Relaxed surfaces of KGaS2 (C2/c)

Miller indices refer to the conventional cell with roughly a = 10.4 Å, b = 10.4 Å, c = 14.7 Å, beta = 100.2°. A slab's termination, or an adsorbate's site, needn't be the most stable one. Unless it was free, the lattice is the bulk crystal's, which may come from another functional.

A (001) slab (8 Ga, 8 K and 16 S atoms), relaxed in r2SCAN+rVV10:
32
Lattice="7.3439 0 0 0.0003 7.3439 0 0 0 28.1227" pbc="T T F"
S 2.758 0.023 7.736
S 6.43 0.016 7.79
K 2.758 3.66 8.539
K 6.43 3.668 8.545
Ga 0.947 0.009 9.108
Ga 4.569 0.009 9.107
S 0.881 1.875 10.439
S 4.636 1.875 10.439
S 0.885 5.476 10.424
S 4.632 5.477 10.424
Ga 2.759 1.819 11.711
Ga 2.759 5.535 11.703
K 6.432 7.342 12.429
K 6.428 3.685 12.473
S 2.758 0.003 13.095
S 2.76 3.679 13.055
S 6.432 1.843 15.028
S 6.43 5.511 15.068
K 2.758 1.848 15.694
K 2.762 5.505 15.65
Ga 6.431 0.027 16.411
Ga 6.432 3.655 16.42
S 0.962 3.714 17.698
S 4.558 3.713 17.699
S 0.966 7.315 17.683
S 4.555 7.315 17.684
Ga 0.899 1.837 19.015
Ga 4.621 1.837 19.015
K 2.76 5.522 19.578
K 6.432 5.53 19.584
S 2.76 1.83 20.333
S 6.432 1.823 20.386

A (110) slab (16 Ga, 16 K and 32 S atoms), relaxed in r2SCAN+rVV10:
64
Lattice="7.3439 0 0 -1.8461 14.6093 0 0 0 31.316" pbc="T T F"
S 3.593 4.682 7.839
S 0.079 4.652 7.852
Ga 5.499 3.7 8.244
K 1.863 2.276 9.304
S 5.458 1.787 9.368
Ga 0 5.647 9.9
Ga 3.665 5.665 9.891
S 1.826 6.984 10.206
S 5.512 7 10.204
K 0.003 9.426 10.837
K 3.922 13.699 10.848
S -0.107 14.13 10.865
K 3.668 9.291 10.984
Ga 5.49 2.893 11.407
S 0.049 4.112 11.58
S 3.606 4.14 11.582
S 1.876 11.402 12.401
S 5.479 11.357 12.421
Ga -0.008 12.754 12.555
K 1.846 1.834 13.018
S 5.471 1.323 13.051
K 1.832 5.904 13.642
K 5.5 5.903 13.616
S 0.007 8.511 13.985
S 3.665 8.54 14.058
Ga 1.815 9.924 14.145
Ga 5.53 9.899 14.168
K 3.674 13.139 14.55
S -0.019 13.767 14.627
Ga 5.5 2.417 15.068
S 0.034 3.694 15.136
S 3.618 3.686 15.151
S 1.88 10.924 16.165
S 5.463 10.915 16.18
Ga -0.002 12.192 16.248
S 5.517 0.842 16.689
K 1.824 1.47 16.766
Ga -0.032 4.711 17.148
Ga 3.683 4.686 17.171
S 1.833 6.069 17.258
S 5.491 6.098 17.331
K -0.003 8.706 17.7
K 3.666 8.705 17.674
K 3.652 12.775 18.298
S 0.027 13.286 18.265
Ga 5.506 1.855 18.761
S 3.621 3.207 18.915
S 0.019 3.253 18.895
S 1.892 10.47 19.734
S 5.449 10.497 19.736
Ga 0.008 11.717 19.909
K 1.83 5.318 20.332
S 5.605 0.479 20.451
K 1.575 0.911 20.468
K 5.494 5.184 20.479
S -0.014 7.609 21.112
S 3.672 7.625 21.11
Ga 1.832 8.945 21.425
Ga 5.498 8.962 21.416
S 0.04 12.822 21.948
K 3.634 12.333 22.012
Ga -0.001 10.909 23.072
S 1.905 9.927 23.477
S 5.419 9.958 23.464

A (11-1) slab (16 Ga, 16 K and 32 S atoms), relaxed in r2SCAN+rVV10 with the first 23 atoms held:
64
Lattice="7.3439 0 0 -1.8458 15.5 0 0 0 29.2787" pbc="T T F"
S 1.876 12.462 12.249
S 5.459 12.454 12.255
K 1.838 6.907 12.36
K 5.497 6.899 12.374
S 1.837 0.035 13.004
K 3.669 14.983 13.219
K 1.83 3.122 13.787
S 5.507 2.57 14.002
K 0.001 11.206 14.632
K 3.66 11.198 14.646
S 3.622 5.643 14.758
S 0.039 5.651 14.752
Ga -0.007 14.933 15.217
Ga 5.506 4.484 15.264
S 1.833 8.761 15.579
S 5.501 8.8 15.558
S 1.874 13.725 15.607
S 5.462 13.716 15.608
Ga -0.026 7.507 16.056
Ga 3.688 7.502 16.058
S 1.831 1.376 16.418
K 5.525 0.769 16.645
K 1.82 4.44 17.228
S 0.057 3.236 7.839
S 3.587 3.191 7.864
K 3.659 8.592 8.002
Ga 5.507 2.532 8.643
S 1.9 11.14 8.73
S 5.429 11.137 8.732
Ga -0.008 12.183 8.879
S 1.833 6.353 8.984
S 5.482 6.372 8.99
Ga 3.658 5.028 9.246
Ga -0.017 5.069 9.219
K 3.665 13.687 9.648
S -0.008 14.27 9.559
K 1.796 1.872 10.158
S 5.54 1.273 10.508
Ga 1.814 10.58 10.979
Ga 5.519 10.575 10.98
S 3.596 4.323 11.434
S 0.053 4.364 11.415
S 3.665 9.342 11.441
S -0.004 9.354 11.568
Ga 5.51 3.212 11.825
Ga -0.007 13.636 11.794
S 5.533 3.871 17.444
Ga 1.835 13.292 17.841
Ga 5.492 13.311 17.848
S 0.018 7.04 18.276
S 3.616 7.008 18.283
S 3.669 11.96 18.257
S -0.014 11.999 18.422
Ga 1.841 0.877 18.648
K 1.834 9.51 18.593
K 5.483 9.456 18.68
Ga 5.495 5.741 18.807
S 1.895 15.125 19.131
S 5.424 15.154 19.137
S 1.924 2.59 19.991
K 5.293 2.372 20.188
K 1.522 5.446 20.711
S 5.563 5.393 20.954
K -0.019 13.867 21.063

A (111) slab (16 Ga, 16 K and 32 S atoms), relaxed in r2SCAN+rVV10:
64
Lattice="7.3439 0 0 -1.8465 17.1604 0 0 0 26.9622" pbc="T T F"
Ga 5.51 10.346 8.306
S 0.049 11.481 8.358
S 3.629 11.488 8.358
S 5.482 8.191 8.514
K 1.858 14.128 8.475
K 5.514 14.111 8.548
K 5.747 4.918 8.591
K 1.855 8.532 8.725
S 1.703 5.544 9.027
S 0.005 2.33 9.146
S 3.749 2.43 9.189
S 0.035 16.231 9.566
S 3.677 16.264 9.592
Ga 1.84 3.499 9.853
Ga 0.051 0.359 10.141
Ga 3.682 0.417 10.127
Ga -0.004 11.501 10.717
Ga 3.674 11.505 10.716
Ga 5.498 8.32 10.859
S 1.835 12.674 11.385
S 5.508 12.679 11.431
S 0.051 9.414 11.507
S 3.607 9.423 11.515
S 5.467 6.236 11.623
K 5.581 3.085 11.81
K 1.833 6.629 11.927
S 1.801 3.619 12.214
S -0.016 0.391 12.431
S 3.741 0.428 12.421
K 0.014 15.027 12.744
K 3.671 15.028 12.747
Ga 1.855 1.538 13.012
Ga 5.488 6.328 13.95
K 1.826 9.998 14.215
K 5.482 9.999 14.218
S 3.603 7.438 14.541
S 0.016 7.474 14.531
S 5.542 4.246 14.748
K 5.511 1.237 15.035
K 1.762 4.781 15.152
S 1.876 1.63 15.34
S 1.89 15.603 15.447
S -0.011 12.347 15.531
S 5.445 15.612 15.455
S 3.662 12.352 15.577
Ga -0.001 16.706 16.104
Ga 1.822 13.521 16.247
Ga 5.501 13.525 16.245
Ga 3.661 7.449 16.835
Ga -0.052 7.507 16.822
Ga 5.504 4.367 17.109
S 1.82 8.762 17.37
S 5.462 8.795 17.396
S 3.594 5.436 17.773
S -0.006 5.536 17.816
S 5.64 2.321 17.935
K 3.641 16.494 18.238
K 1.596 2.948 18.371
K -0.018 10.916 18.414
S 0.015 16.835 18.448
K 3.638 10.898 18.488
S 1.868 13.538 18.604
S 5.447 13.545 18.604
Ga -0.013 14.68 18.656
